Relaxed structures: amorphous SiO2/HfO2 with an oxide layer of 75% Gd and 25% La

Each slab has the added oxide between SiO2 below and HfO2 above. Learned potentials melted, quenched and relaxed it. DFT then relaxed only its middle, for up to 12 steps.

A slab (Gd6Hf24La2O108Si24), relaxed in r2SCAN:
164
Lattice="10.5 0 0 0 10.5 0 0 0 30" pbc="T T F"
O 4.485 0.013 5.104
O 4.401 7.62 5.166
O 4.502 2.638 5.65
O 2.312 8.982 5.744
Si 3.951 9.093 5.702
O 3.802 5.15 5.846
Si 5.057 1.201 6.101
O 6.688 1.162 6.265
Si 4.222 6.594 6.447
O 2.048 3.235 6.478
Si 3.596 3.694 6.494
O 0.42 6.954 6.88
Si 1.615 8.083 6.953
O 10.227 4.294 7.103
O 8.996 0.065 7.152
O 5.656 6.439 7.189
O 4.698 9.013 7.166
O 8.428 6.353 7.379
O 2.917 7.122 7.362
Si 7.608 0.792 7.581
O 4.47 0.941 7.618
Si 0.862 3.185 7.578
Si 9.959 5.845 7.619
O 0.477 1.61 7.761
O 0.916 9.347 7.754
Si 10.395 0.1 8.015
O 4.059 3.789 8.041
Si 6.963 6.134 8.081
Si 5.059 10.08 8.314
O 6.933 4.547 8.372
O 8.03 2.126 8.453
O 6.671 10.283 8.48
O 1.39 3.783 9.005
O 10.113 6.06 9.209
Si 7.533 3.374 9.381
Si 3.057 3.88 9.359
O 6.857 7.098 9.388
O 10.039 10.474 9.589
O 4.524 9.822 9.826
O 3.572 5.311 9.996
O 8.877 3.963 10.14
O 3.438 2.724 10.376
O 6.624 2.682 10.518
Si 9.615 5.367 10.585
Gd 6.475 0.339 11.047
Si 7.065 7.128 11.003
Si 10.044 0.478 11.116
O 2.236 9.386 11.228
O 8.361 6.158 11.328
O 0.619 1.622 11.413
O 0.494 5.358 11.412
Si 3.747 9.905 11.353
Si 4.233 5.48 11.465
O 8.553 0.844 11.579
O 5.638 6.389 11.598
O 7.252 8.586 11.646
O 3.957 0.954 11.791
Si 3.59 2.675 12.08
O 4.645 4.061 12.138
O 10.372 9.79 12.204
O 3.037 6.192 12.331
O 2.108 3.402 12.373
O 4.687 9.167 12.421
Si 1.389 6.024 12.587
O 0.858 7.547 12.615
Si 1.3 9.072 12.559
Si 0.693 2.673 12.687
O 9.813 3.462 12.761
La 7.624 3.107 12.859
O 6.487 0.944 13.051
O 3.953 2.325 13.703
Gd 8.32 10.014 13.694
O 2.135 9.505 13.854
O 1.057 5.422 14.028
O 0.946 1.868 14.086
La 5.396 7.327 14.139
Gd 4.793 0.341 14.334
O 8.577 1.575 14.536
O 6.575 4.512 14.574
O 8.437 6.786 14.799
O 6.58 9.263 14.93
O 10.011 9.422 14.984
O 3.749 5.78 15.133
Gd 4.606 3.655 15.265
Si 1.458 1.984 15.619
O 4.089 8.885 15.706
Hf 1.987 5.528 15.758
O 2.479 0.762 15.91
O 5.621 1.743 15.944
Si 9.075 2.212 15.899
O 2.111 3.47 15.882
Hf 9.746 7.742 15.873
Hf 2.207 9.27 15.886
O 9.16 3.826 15.952
O 1.253 7.444 15.977
Hf 7.605 5.383 16.063
O 6.157 6.729 16.268
O 0.05 1.687 16.484
O 8.151 1.7 17.171
Gd 5.983 8.71 17.154
O 9.266 6.178 17.315
O 9.143 8.838 17.487
O 4.563 3.563 17.598
O 7.179 4.074 17.705
Hf 6.089 2.268 17.809
O 2.119 5.574 17.831
O 2.051 9.265 18.043
O 2.147 2.123 18.225
O 4.66 0.489 18.314
Hf 9.048 0.244 18.431
Gd 9.32 3.986 18.402
O 7.166 10.23 18.616
Hf 2.939 3.866 18.698
O 4.413 8.052 18.696
O 7.043 7.175 18.872
Hf 2.709 0.457 18.992
Hf 9.105 7.379 19.051
Hf 2.459 7.275 19.192
O 9.487 2.014 19.544
O 0.572 7.207 19.738
O 6.18 1.955 19.916
O 9.149 5.465 19.94
O 3.693 5.609 19.86
O 9.7 9.696 19.899
Hf 5.441 6.904 19.991
Hf 5.706 10.404 20.039
O 1.218 3.858 20.145
O 3.817 2.992 20.412
O 1.391 0.922 20.574
O 3.801 0.145 20.751
O 6.101 8.591 20.928
O 3.045 7.861 21.032
O 8.899 7.71 21.063
Hf 0.08 2.428 21.227
Hf 2.679 4.211 21.66
Hf 10.136 6.01 21.708
Hf 5.373 2.493 21.774
O 6.035 6.195 21.803
O 6.213 0.418 21.929
Hf 10.017 9.42 21.872
O 1.669 5.788 22.074
Hf 2.572 0.697 22.309
O 9.762 4.122 22.355
Hf 7.434 7.74 22.39
O 9.72 0.954 22.451
O 1.82 2.625 22.481
O 7.242 2.829 22.647
O 4.454 4.249 22.583
O 1.286 9.752 22.612
O 0.2 7.663 22.86
Hf 2.291 7.821 22.864
O 8.376 9.42 23.008
O 4.288 1.44 23.133
O 8.498 6.162 23.096
Hf 5.328 10.005 23.546
Hf 8.01 1.078 23.567
Hf 5.095 5.962 23.606
O 3.408 9.554 23.564
O 5.893 8.033 23.716
Hf 8.134 4.205 23.781
O 3.341 6.694 24.108
O 6.48 4.964 24.58
O 6.568 0.386 24.737
O 8.732 2.549 24.686

A slab (Gd6Hf24La2O108Si24), relaxed in r2SCAN:
164
Lattice="10.5 0 0 0 10.5 0 0 0 29" pbc="T T F"
O 0.985 2.749 5.029
O 1.237 5.369 5.156
O 4.037 5.784 5.227
O 2.121 0.061 5.403
O 10.129 0.573 5.404
O 2.299 7.861 5.381
O 9.185 4.072 5.612
Si 1.067 1.28 5.738
Si 0.334 4.105 5.726
O 6.572 4.59 5.715
Si 2.515 6.272 5.704
O 8.583 8.67 5.708
O 7.373 2.01 5.791
O 6.233 7.219 5.775
Si 5.492 5.781 6.041
Si 7.741 3.559 6.242
O 6.373 9.893 6.248
Si 1.964 9.177 6.278
Si 9.562 9.841 6.316
Si 7.108 8.425 6.407
Si 7.122 0.737 6.806
O 0.416 9.106 6.828
O 8.574 0.166 7.333
O 1.441 1.63 7.307
O 0.587 4.054 7.327
O 2.531 6.176 7.321
O 5.068 5.57 7.601
O 2.905 9.26 7.604
O 7.752 3.458 7.898
O 3.155 3.699 7.872
Si 1.657 3.068 8.043
O 7.347 8.009 7.967
O 6.284 1.317 8.063
Si 3.575 5.255 8.156
Si 6.749 2.643 8.921
O 5.641 3.755 9.225
Si 2.644 9.21 9.206
Si 7.734 8.604 9.419
O 9.209 9.236 9.521
O 1.19 3.014 9.593
O 1.263 9.949 9.649
O 3.753 5.263 9.797
O 6.62 9.714 9.795
O 3.949 9.906 9.819
O 2.566 7.732 9.851
O 1.223 5.608 10.224
O 7.08 2.139 10.459
Si 5.013 4.504 10.515
O 7.611 7.397 10.486
Si 10.472 9.447 10.515
Si 0.625 4.167 10.564
Si 5.276 9.717 10.691
O 9.496 4.447 10.794
Si 1.645 6.994 10.982
O 0.282 7.943 11.133
O 5.848 5.648 11.285
O 5.314 8.304 11.519
O 5.27 0.531 11.623
O 4.892 3.235 11.561
Si 6.471 7.107 11.617
Si 5.962 1.988 11.677
O 10.18 10.382 11.777
O 0.783 3.647 12.139
Si 9.722 4.254 12.42
O 2.185 6.82 12.456
O 9.021 2.862 12.888
O 7.145 7.245 13.049
O 6.61 1.947 13.153
Gd 0.186 1.287 13.36
O 9.576 5.44 13.446
La 9.505 7.93 13.617
Si 7.82 2.569 14.006
O 2.055 1.661 14.53
O 7.437 3.999 14.579
O 2.104 4.447 14.619
Gd 2.485 6.568 14.611
O 0.147 9.977 14.623
O 8.64 1.463 14.866
La 5.774 8.147 14.878
O 8.039 9.126 14.899
O 3.463 8.689 14.988
O 4.624 6.202 15.077
Si 2.112 3.083 15.423
O 0.26 7.005 15.534
Gd 9.182 5.087 15.818
Gd 2.204 10.225 15.836
O 7.363 6.552 16.045
Gd 5.841 4.706 16.069
Hf 9.148 10.299 16.052
O 0.608 2.999 16.2
O 3.454 2.976 16.375
O 0.367 0.029 17.132
O 7.912 3.822 17.073
O 8.946 8.791 17.543
O 5.682 8.654 17.601
O 8.733 0.963 17.746
O 2.405 8.771 17.726
O 2.486 0.901 17.846
O 2.461 6.159 17.81
Gd 0.476 7.481 17.823
O 9.164 6.117 17.886
O 5.588 6.153 17.93
O 5.679 1.068 18.014
Hf 0.452 1.982 17.996
O 5.569 3.514 17.962
Hf 7.407 7.402 17.993
Hf 3.992 7.555 18.236
Hf 3.881 2.354 18.339
Hf 7.358 2.407 18.35
O 1.883 3.262 18.648
O 9.64 3.179 18.884
Hf 2.17 10.076 19.402
Hf 5.732 10.135 19.41
Hf 9.155 10.066 19.365
Hf 5.656 4.885 19.517
Hf 9.055 4.914 19.507
Hf 2.289 5 19.465
O 0.386 8.942 19.539
O 7.426 8.954 19.506
O 4.003 8.99 19.647
O 0.456 0.946 19.819
O 3.965 3.809 19.793
O 7.32 3.759 19.848
O 0.445 5.905 19.828
O 7.405 6.291 19.811
O 3.907 0.996 19.94
O 7.463 0.964 19.947
O 3.947 6.333 19.922
O 9.187 10.35 21.548
O 2.174 5.099 21.556
O 5.684 5.104 21.552
O 9.181 5.103 21.558
O 2.176 10.347 21.554
O 5.685 10.35 21.552
O 5.682 2.375 21.744
O 9.18 2.377 21.746
O 5.689 7.627 21.743
O 2.179 2.371 21.754
O 2.189 7.624 21.751
O 9.191 7.625 21.751
Hf 0.428 1.257 22.037
Hf 3.932 1.259 22.04
Hf 7.433 1.259 22.033
Hf 0.438 6.507 22.044
Hf 3.938 6.51 22.038
Hf 7.438 6.51 22.038
Hf 2.18 3.842 23.139
Hf 5.683 3.844 23.133
Hf 9.18 3.843 23.139
Hf 2.189 9.093 23.14
Hf 5.691 9.092 23.134
Hf 9.191 9.095 23.135
O 0.432 5.132 23.516
O 3.93 5.134 23.506
O 7.429 5.136 23.511
O 0.432 10.382 23.509
O 3.935 10.384 23.508
O 7.442 10.384 23.503
O 0.426 2.69 23.566
O 3.934 2.695 23.564
O 7.43 2.693 23.562
O 0.443 7.94 23.572
O 3.944 7.942 23.566
O 7.438 7.943 23.564

A slab (Gd6Hf24La2O108Si24), relaxed in r2SCAN:
164
Lattice="10.5 0 0 0 10.5 0 0 0 29" pbc="T T F"
O 5.09 1.649 5.133
O 2.459 2.173 5.148
O 3.092 10.142 5.115
O 7.808 2.2 5.397
O 2.63 7.328 5.422
Si 3.602 1.123 5.618
O 10.441 2.784 5.712
O 6.095 4.151 5.659
Si 6.279 2.517 5.849
O 2.141 4.635 5.806
O 9.418 0.23 5.876
O 0.182 6.115 5.868
Si 1.507 3.139 6.045
Si 3.26 8.761 5.965
Si 9.194 1.832 6.174
Si 1.749 6.162 6.198
O 4.846 8.746 6.189
O 8.343 5.433 6.305
O 9.32 8.074 6.432
Si 6.777 5.261 6.649
O 6.265 6.781 6.605
O 7.219 9.412 6.727
Si 9.443 6.507 6.804
Si 8.832 9.543 6.828
Si 6.088 8.315 7.095
O 3.617 1.126 7.249
O 6.202 2.205 7.448
O 2.619 8.9 7.443
O 1.699 2.822 7.64
O 8.988 1.961 7.799
O 1.749 6.509 7.806
O 6.53 4.688 8.149
Si 3.077 2.262 8.276
O 9.324 9.931 8.327
O 4.138 3.494 8.376
O 9.465 6.393 8.435
Si 5.746 3.326 8.526
Si 2.61 7.685 8.518
O 5.972 8.357 8.728
O 3.969 6.852 8.831
Si 8.662 0.812 8.964
O 7.141 0.263 9.301
O 2.908 1.657 9.761
O 2.266 8.574 9.865
Si 6.288 9.505 9.854
O 6.148 2.814 9.977
Si 9.506 6.197 10.013
O 4.758 9.99 10.154
O 9.176 1.412 10.376
O 5.913 6.138 10.402
Si 4.338 6.443 10.406
O 8.345 5.094 10.452
O 0.457 5.882 10.539
O 8.996 7.615 10.631
Si 3.484 9.21 10.793
O 3.536 5.268 11.132
O 6.915 8.923 11.249
Si 7.015 5.417 11.297
Si 3.027 1.518 11.369
O 4.029 7.782 11.401
Si 5.99 2.629 11.56
O 2.888 10.389 11.746
Si 8.782 1.779 11.928
O 4.493 2.101 11.935
Si 8.105 8.007 11.916
O 7.14 1.613 12.089
O 1.821 2.242 12.101
O 6.349 4.154 12.118
Gd 1.759 5.956 12.186
O 9.147 3.255 12.502
O 7.485 6.502 12.47
O 9.772 0.933 12.899
O 8.983 8.58 13.097
O 0.426 4.793 13.379
Hf 0.514 2.714 13.556
Gd 8.562 4.879 14.161
Gd 0.037 9.731 14.154
O 2.558 6.436 14.31
O 2.324 3.347 14.543
Gd 4.194 4.652 14.723
O 2.167 9.223 14.828
O 6.564 3.935 14.889
O 0.748 1.192 15.068
O 9.86 3.451 15.206
O 9.989 6.414 15.403
Gd 1.147 4.992 15.623
O 4.946 6.802 15.559
La 2.973 0.92 15.795
Hf 3.084 7.77 15.83
O 7.665 6.688 16.136
O 9.752 8.906 16.06
O 4.374 3.029 16.293
Si 9.114 7.398 16.326
Hf 6.368 2.828 16.497
O 3.119 5.395 16.597
O 4.226 9.358 16.586
O 6.332 0.867 16.858
Gd 10.169 2.125 16.913
Hf 5.91 6.512 17.203
O 8.144 3.166 17.351
O 1.822 7.965 17.537
O 1.173 3.706 17.566
O 1.411 0.453 17.705
O 9.22 0.356 17.835
O 6.045 4.492 17.842
O 6.537 8.262 17.922
O 9.314 7.577 17.981
Hf 5.402 10.067 18.042
Hf 0.068 9.321 18.105
O 4.043 1.272 18.246
La 3.611 4.106 18.367
O 4.294 6.681 18.509
O 9.408 5.164 18.839
Hf 7.769 4.112 19.093
Hf 2.812 7.689 19.29
Hf 2.585 0.622 19.35
O 9.618 2.587 19.408
Hf 0.453 4.197 19.365
Hf 7.886 7.97 19.404
O 3.897 9.439 19.365
Hf 8.584 0.854 19.652
O 7.104 6.088 19.738
O 7.049 2.322 19.831
O 1.878 2.507 19.841
O 1.735 5.869 19.754
O 1.437 9.375 19.782
O 9.344 9.38 19.765
O 6.877 9.801 19.768
O 0.029 0.738 21.436
O 5.278 0.733 21.448
O 0.024 4.233 21.436
O 5.274 4.227 21.45
O 0.026 7.735 21.438
O 5.275 7.723 21.449
O 2.558 0.732 21.632
O 7.807 0.73 21.641
O 2.554 4.237 21.634
O 7.801 4.228 21.649
O 2.556 7.735 21.634
O 7.804 7.73 21.645
Hf 1.44 2.484 21.915
Hf 6.69 2.478 21.936
Hf 1.439 5.985 21.918
Hf 6.69 5.979 21.936
Hf 1.441 9.484 21.918
Hf 6.693 9.48 21.932
Hf 4.024 0.731 23.029
Hf 9.282 0.731 23.027
Hf 4.023 4.232 23.03
Hf 9.281 4.229 23.028
Hf 4.023 7.731 23.03
Hf 9.28 7.731 23.028
O 0.077 2.484 23.393
O 2.877 2.483 23.445
O 5.32 2.478 23.409
O 0.076 5.982 23.394
O 2.877 5.985 23.449
O 5.32 5.976 23.409
O 0.075 9.486 23.393
O 5.319 9.48 23.399
O 8.134 2.478 23.461
O 8.135 5.982 23.458
O 2.876 9.483 23.452
O 8.133 9.482 23.458

A slab (Gd6Hf24La2O108Si24), relaxed in r2SCAN:
164
Lattice="10.5 0 0 0 10.5 0 0 0 29" pbc="T T F"
O 4.387 8.602 5.094
O 2.157 7.042 5.234
O 7.006 9.18 5.259
O 1.742 9.541 5.312
O 4.971 0.527 5.505
O 9.665 8.575 5.522
Si 2.89 8.423 5.67
Si 5.517 9.542 5.811
O 5.868 2.868 5.949
O 10.315 5.756 5.914
O 10.125 0.453 6.042
O 2.182 4.626 5.974
O 7.888 6.806 6.018
O 8.047 4.34 6.119
Si 8.16 8.385 6.093
Si 0.329 9.527 6.132
Si 1.388 6 6.212
O 3.144 2.26 6.257
Si 4.702 1.822 6.416
O 0.4 2.81 6.433
Si 8.85 5.644 6.583
Si 1.938 3.24 6.737
Si 7.188 3.207 6.841
Si 9.874 1.693 7.014
O 8.286 2.009 6.996
O 3.113 8.473 7.287
O 5.635 9.435 7.424
O 1.496 6.551 7.743
O 8.072 8.752 7.687
O 0.643 9.047 7.67
O 4.987 1.571 8.008
O 8.966 5.626 8.206
Si 1.843 8.073 8.211
O 1.97 3.516 8.322
O 6.578 3.609 8.31
O 10.328 1.296 8.498
Si 6.776 9.222 8.551
Si 5.598 2.584 9.123
O 7.107 0.095 9.267
O 6.154 8.214 9.599
Si 2.616 3.412 9.796
Si 8.695 5.834 9.778
O 1.891 8.184 9.816
O 4.254 3.127 9.872
Si 0.283 1.414 10.082
O 7.091 5.837 10.113
O 6.476 2.055 10.43
O 1.676 2.241 10.396
O 9.46 7.117 10.356
O 0.557 10.395 10.537
O 2.578 4.816 10.588
O 9.29 4.59 10.66
Si 6.199 7.051 10.709
Si 6.848 0.448 10.805
O 4.677 6.568 10.912
O 9.656 2.092 11.047
Si 1.681 9.329 10.988
O 3.127 10.067 11.017
O 5.505 0.13 11.646
Si 3.601 5.584 11.645
O 7.998 10.182 11.624
Si 9.174 3.458 11.846
O 6.936 7.673 12.004
La 0.121 6.618 12.175
Si 3.99 0.089 12.26
O 1.346 8.682 12.412
Gd 5.542 2.837 12.513
O 2.549 6.44 12.487
O 7.744 3.274 12.552
O 4.45 4.621 12.585
Si 7.787 8.902 12.691
O 3.654 1.582 12.756
O 10.224 4.024 12.973
O 9.22 8.372 13.232
O 3.811 9.737 13.638
O 6.9 9.494 13.855
Gd 3.005 7.731 14.218
O 5.531 2.303 14.666
Gd 3.482 1.083 15.045
O 2.138 5.634 15.115
O 2.505 3.083 15.151
La 0.026 3.398 15.196
Gd 10.005 9.132 15.376
Si 3.157 4.46 15.601
O 4.771 4.662 15.591
O 4.803 7.473 15.554
O 1.359 7.941 15.672
Hf 6.59 3.431 15.842
O 8.395 2.694 15.867
O 8.389 7.75 15.91
Gd 6.471 9.093 15.871
O 1.232 0.657 16.013
O 8.405 0.018 16.143
O 10.104 5.384 16.42
O 4.912 0.183 16.459
O 6.991 5.296 16.523
Hf 1.384 6.378 17.019
Hf 5.028 6.223 17.073
O 2.945 4.806 17.197
Hf 8.543 6.396 17.281
Hf 8.456 1.271 17.579
O 6.522 2.51 17.638
O 10.266 2.511 17.65
O 3.205 1.85 17.837
O 3.226 7.232 17.78
O 6.494 7.527 17.766
O 10.288 7.579 17.77
Hf 1.272 1.049 17.949
Hf 5.055 0.983 18.239
O 9.899 0.043 18.436
O 6.976 10.481 18.434
O 5.233 4.866 18.722
O 1.02 4.999 18.83
O 1.768 9.817 18.811
O 8.42 4.886 18.924
Gd 3.134 3.764 19.163
Hf 10.155 3.707 19.312
Hf 3.176 8.454 19.348
Hf 10.353 8.795 19.326
O 4.651 9.874 19.261
Hf 6.734 3.748 19.376
Hf 6.518 8.729 19.367
O 8.37 2.376 19.71
O 8.435 7.977 19.722
O 1.287 2.355 19.769
O 5.068 2.389 19.821
O 4.942 7.498 19.908
O 1.409 7.583 19.911
O 3.17 8.781 21.449
O 10.171 8.786 21.448
O 3.163 3.535 21.453
O 6.665 3.532 21.453
O 10.163 3.535 21.452
O 6.664 8.784 21.451
O 3.166 1.007 21.639
O 6.662 1.007 21.644
O 10.164 1.009 21.646
O 3.164 6.256 21.649
O 6.668 6.254 21.641
O 10.16 6.258 21.647
Hf 1.415 2.125 21.932
Hf 4.913 2.126 21.934
Hf 8.412 2.124 21.934
Hf 1.413 7.372 21.932
Hf 4.917 7.372 21.933
Hf 8.413 7.374 21.932
Hf 3.161 4.786 23.039
Hf 6.664 4.788 23.036
Hf 10.159 4.787 23.037
Hf 3.166 10.037 23.03
Hf 6.663 10.039 23.035
Hf 10.165 10.037 23.032
O 1.411 3.491 23.408
O 4.911 3.494 23.409
O 8.412 3.494 23.408
O 1.418 8.741 23.403
O 4.917 8.744 23.405
O 8.418 8.747 23.4
O 1.418 0.683 23.456
O 4.912 0.687 23.462
O 8.412 0.687 23.461
O 1.408 5.933 23.462
O 4.917 5.935 23.46
O 8.41 5.939 23.467

A slab (Gd6Hf24La2O108Si24), relaxed in r2SCAN:
164
Lattice="10.5 0 0 0 10.5 0 0 0 29" pbc="T T F"
O 1.002 2.716 5.105
O 2.278 7.878 5.126
O 2.104 0.169 5.167
O 9.487 4.816 5.222
O 1.642 5.239 5.233
O 3.65 2.209 5.37
O 10.461 9.365 5.429
Si 0.465 4.179 5.647
Si 2.14 1.703 5.719
Si 1.547 9.244 5.708
O 4.192 6.049 5.812
Si 2.596 6.413 5.831
O 9.032 7.354 5.813
O 7.857 9.764 5.775
O 6.905 5.936 5.87
O 5.622 3.816 5.969
O 6.033 1.217 6.141
Si 8.516 5.862 6.083
Si 9.152 8.893 6.241
Si 4.952 2.414 6.317
Si 5.515 5.344 6.484
Si 6.982 0.121 6.844
O 0.287 3.91 7.237
O 1.738 9.137 7.312
O 2.01 1.713 7.355
O 2.138 6.531 7.386
O 8.753 5.523 7.647
O 6.092 9.52 7.674
O 8.085 0.843 7.827
O 4.447 2.524 7.868
O 9.304 9.105 7.876
O 5.449 5.414 8.12
O 3.814 0.083 8.235
Si 2.284 7.912 8.209
Si 9.769 4.477 8.337
Si 3.244 1.565 8.398
O 3.886 8.082 8.457
Si 4.805 9.402 8.645
Si 8.815 10.284 8.907
O 9.276 3.207 9.167
O 0.086 5.416 9.451
O 1.361 7.8 9.508
Si 5.807 4.951 9.63
O 10.166 0.354 9.713
O 6.849 3.654 9.652
O 2.725 1.898 9.871
O 7.831 9.916 10.121
O 5.083 9.393 10.228
Si 0.308 6.805 10.287
Si 8.247 3.329 10.393
O 6.398 6.231 10.366
O 4.524 4.344 10.461
O 9.442 7.524 10.65
Gd 7.406 7.921 11.104
Si 10.021 0.877 11.224
O 8.719 1.927 11.259
Si 2.581 1.633 11.444
O 8.477 4.438 11.509
O 1.18 6.628 11.697
Si 4.37 9.475 11.704
O 3.336 0.245 11.818
O 0.938 1.536 11.787
O 5.674 2.248 11.774
Si 4.717 3.536 11.865
O 3.467 8.152 12.033
O 3.209 2.904 12.256
O 9.557 10.397 12.509
Gd 6.995 0.879 12.616
O 5.732 9.54 12.554
Si 2.059 7.596 12.658
O 5.413 4.583 12.937
O 7.576 6.885 13.119
O 1.224 8.949 13.128
Hf 7.628 4.848 13.232
Si 10.34 9.525 13.764
O 7.747 2.857 13.893
O 2.395 6.664 13.955
O 9.518 4.936 14.09
O 9.531 8.242 14.311
La 10.096 2.634 14.37
Gd 4.588 5.944 14.678
O 6.47 0.555 14.764
O 10.43 0.117 14.978
O 5.87 8.11 14.96
Hf 7.808 7.345 15.058
O 6.878 5.472 15.159
Gd 0.573 5.922 15.171
Si 6.136 9.654 15.531
O 4.498 3.73 15.55
O 1.197 3.851 15.567
La 6.577 2.936 15.962
O 7.637 9.254 16.174
O 4.822 10.034 16.426
O 9.054 2.628 16.467
O 3.524 6.375 16.532
O 9.227 6.674 16.466
Gd 2.908 3.157 16.799
Gd 9.566 10.081 17.194
O 0.868 1.502 17.851
O 5.825 4.98 17.948
O 6.199 1.332 17.965
O 0.55 8.348 17.968
Hf 9.871 2.863 18.21
O 0.117 4.912 18.235
Hf 4.338 6.316 18.24
O 5.343 8.216 18.331
Hf 4.742 10.408 18.316
O 3.48 1.546 18.412
Hf 9.618 6.89 18.375
O 3.084 4.472 18.544
O 8.505 8.643 18.652
O 8.934 1.051 18.79
O 8.209 3.404 19.24
O 3.046 9.814 19.365
O 8.054 6.351 19.476
O 2.816 6.771 19.516
Hf 1.864 1.152 19.551
Hf 7.193 1.549 19.628
Hf 6.776 4.773 19.64
Hf 1.585 5.008 19.644
Hf 6.855 8.142 19.619
Hf 1.658 8.423 19.64
O 0.827 3.038 20.035
O 6.082 10.149 20.013
O 0.378 6.703 20.137
O 5.843 3.042 20.205
O 5.637 6.486 20.189
O 0.613 10.137 20.16
O 1.749 1.347 21.77
O 6.996 1.343 21.758
O 1.752 4.845 21.777
O 6.999 4.85 21.761
O 1.749 8.34 21.77
O 6.997 8.342 21.765
O 4.469 1.336 21.958
O 9.724 1.346 21.96
O 4.474 4.839 21.967
O 9.726 4.842 21.964
O 4.473 8.336 21.964
O 9.724 8.344 21.958
Hf 5.585 3.088 22.242
Hf 0.34 10.093 22.25
Hf 5.586 10.088 22.247
Hf 0.342 3.094 22.259
Hf 0.343 6.593 22.255
Hf 5.591 6.589 22.252
Hf 8.252 1.343 23.344
Hf 8.252 4.842 23.347
Hf 8.255 8.343 23.347
Hf 3.005 1.335 23.355
Hf 3.008 4.836 23.36
Hf 3.005 8.334 23.355
O 1.713 3.087 23.733
O 6.96 3.095 23.709
O 1.713 6.595 23.732
O 6.962 6.594 23.726
O 1.713 10.092 23.721
O 6.961 10.098 23.716
O 4.156 3.082 23.777
O 9.4 3.091 23.779
O 4.156 6.584 23.782
O 9.402 6.595 23.773
O 4.156 10.085 23.78
O 9.402 10.093 23.773

A slab (Gd6Hf24La2O108Si24), relaxed in r2SCAN:
164
Lattice="10.5 0 0 0 10.5 0 0 0 29" pbc="T T F"
O 3.56 4.599 5.048
O 1.228 3.155 5.25
O 6.222 5.467 5.302
O 5.62 2.829 5.374
O 1.014 5.761 5.401
O 0.452 0.403 5.645
Si 5.069 4.354 5.694
Si 2.032 4.522 5.699
O 8.871 6.285 5.715
O 6.392 0.08 5.759
O 6.923 8.059 5.823
O 0.21 8.219 5.905
Si 7.275 6.494 6.057
Si 0.953 1.858 6.212
Si 10.4 6.647 6.202
Si 6.131 1.59 6.326
Si 7.186 9.444 6.638
Si 10.399 9.663 6.578
O 8.786 9.761 6.748
O 2.431 1.623 6.821
O 7.603 1.926 6.885
O 10.278 2.245 7.266
O 4.848 4.446 7.301
O 2.263 4.556 7.311
O 5.017 1.381 7.479
O 8.531 4.134 7.641
O 7.056 6.276 7.648
Si 8.781 2.547 7.773
O 0.083 6.417 7.812
Si 3.51 1.493 8.013
O 0.661 9.747 8.023
O 6.623 9.384 8.173
Si 3.548 4.322 8.27
Si 7.683 5.137 8.579
O 3.064 0.186 8.822
O 3.448 2.837 8.918
O 8.861 2.121 9.345
Si 1.563 10.155 9.326
Si 10.325 6.3 9.437
O 3.533 5.369 9.474
O 8.939 5.518 9.527
Si 6.276 9.085 9.691
O 6.644 4.736 9.816
O 0.628 0.771 10.008
O 7.231 7.819 10.006
O 4.728 8.844 10.004
O 1.015 5.505 10.193
O 9.88 7.573 10.414
O 2.12 9.032 10.369
O 6.779 10.407 10.49
Si 9.905 1.715 10.556
Si 2.53 5.197 10.764
Si 8.38 7.592 11.125
Si 3.596 9.311 11.108
Si 6.566 5.343 11.402
O 3.695 0.346 11.544
La 4.586 2.36 11.514
O 2.761 3.775 11.454
O 5.332 6.397 11.513
O 9.006 0.76 11.586
O 0.07 2.743 11.55
O 7.941 6.176 11.834
Si 7.652 10.383 11.875
O 2.769 6.242 11.962
O 8.182 8.847 12.128
O 6.192 4.143 12.417
O 3.911 8.425 12.441
Si 4.177 6.825 12.6
O 6.716 0.447 13.01
O 0.342 9.469 13.297
Gd 0.043 1.144 13.427
La 0.554 4.548 13.404
O 9.297 3.166 13.744
O 4.396 2.352 13.764
O 1.7 2.528 14.109
O 4.57 6.332 14.075
O 1.479 7.087 14.258
Si 0.257 8.228 14.277
O 9.381 7.399 14.392
Gd 5.542 4.225 14.703
Gd 5.666 0.552 14.945
Si 3.138 2.513 14.865
O 6.884 2.372 15.278
O 9.842 1.196 15.518
O 3.468 4.03 15.503
Hf 8.771 2.876 15.577
O 10.396 4.463 15.68
O 3.729 9.187 15.711
O 3.513 1.284 15.837
O 7.338 4.982 15.814
Gd 7.782 7.337 15.789
O 0.717 8.821 15.795
Hf 2.426 7.771 15.942
O 6.632 9.307 15.961
O 1.695 6.26 17.317
Gd 10.348 10.259 17.324
O 8.629 8.68 17.429
Hf 3.575 10.319 17.41
O 5.434 0.842 17.472
O 5.449 3.574 17.49
Hf 0.001 4.938 17.541
O 5.511 6.197 17.529
O 8.376 0.816 17.648
O 8.766 6.16 17.598
O 1.792 0.771 17.658
Gd 3.514 4.677 17.702
O 8.94 3.514 17.767
Hf 7.039 4.754 17.9
O 2.378 8.652 17.865
Hf 6.899 9.876 17.898
O 1.329 3.635 18.184
O 4.951 8.994 18.314
Hf 5.315 2.168 19.071
Hf 8.85 7.502 19.137
Hf 1.899 2.005 19.183
Hf 8.573 2.015 19.181
Hf 5.409 7.317 19.185
Hf 1.625 7.357 19.173
O 0.048 8.597 19.205
O 3.596 3.222 19.293
O 7.003 3.301 19.412
O 7.118 8.499 19.423
O 10.46 1.186 19.548
O 0.059 5.995 19.541
O 3.515 6.342 19.537
O 3.588 0.728 19.553
O 7.063 5.981 19.619
O 6.937 0.758 19.669
O 1.768 1.977 21.271
O 5.271 1.98 21.268
O 8.762 1.983 21.272
O 1.784 7.226 21.264
O 5.278 7.229 21.264
O 8.77 7.231 21.271
O 1.777 4.699 21.464
O 5.277 4.701 21.466
O 8.777 4.704 21.474
O 1.773 9.951 21.46
O 5.277 9.954 21.459
O 8.775 9.953 21.463
Hf 3.525 0.568 21.749
Hf 0.024 0.567 21.753
Hf 7.025 0.572 21.751
Hf 0.029 5.814 21.754
Hf 3.528 5.817 21.75
Hf 7.025 5.82 21.756
Hf 1.779 8.479 22.849
Hf 5.278 8.482 22.849
Hf 1.774 3.23 22.857
Hf 5.273 3.231 22.856
Hf 8.772 3.231 22.861
Hf 8.776 8.483 22.854
O 0.018 1.934 23.227
O 3.524 1.937 23.224
O 7.018 1.938 23.229
O 0.034 7.185 23.221
O 3.532 7.187 23.222
O 7.022 7.189 23.228
O 0.028 4.377 23.286
O 3.523 4.38 23.282
O 7.023 4.381 23.286
O 0.026 9.626 23.28
O 3.526 9.63 23.274
O 7.028 9.632 23.277
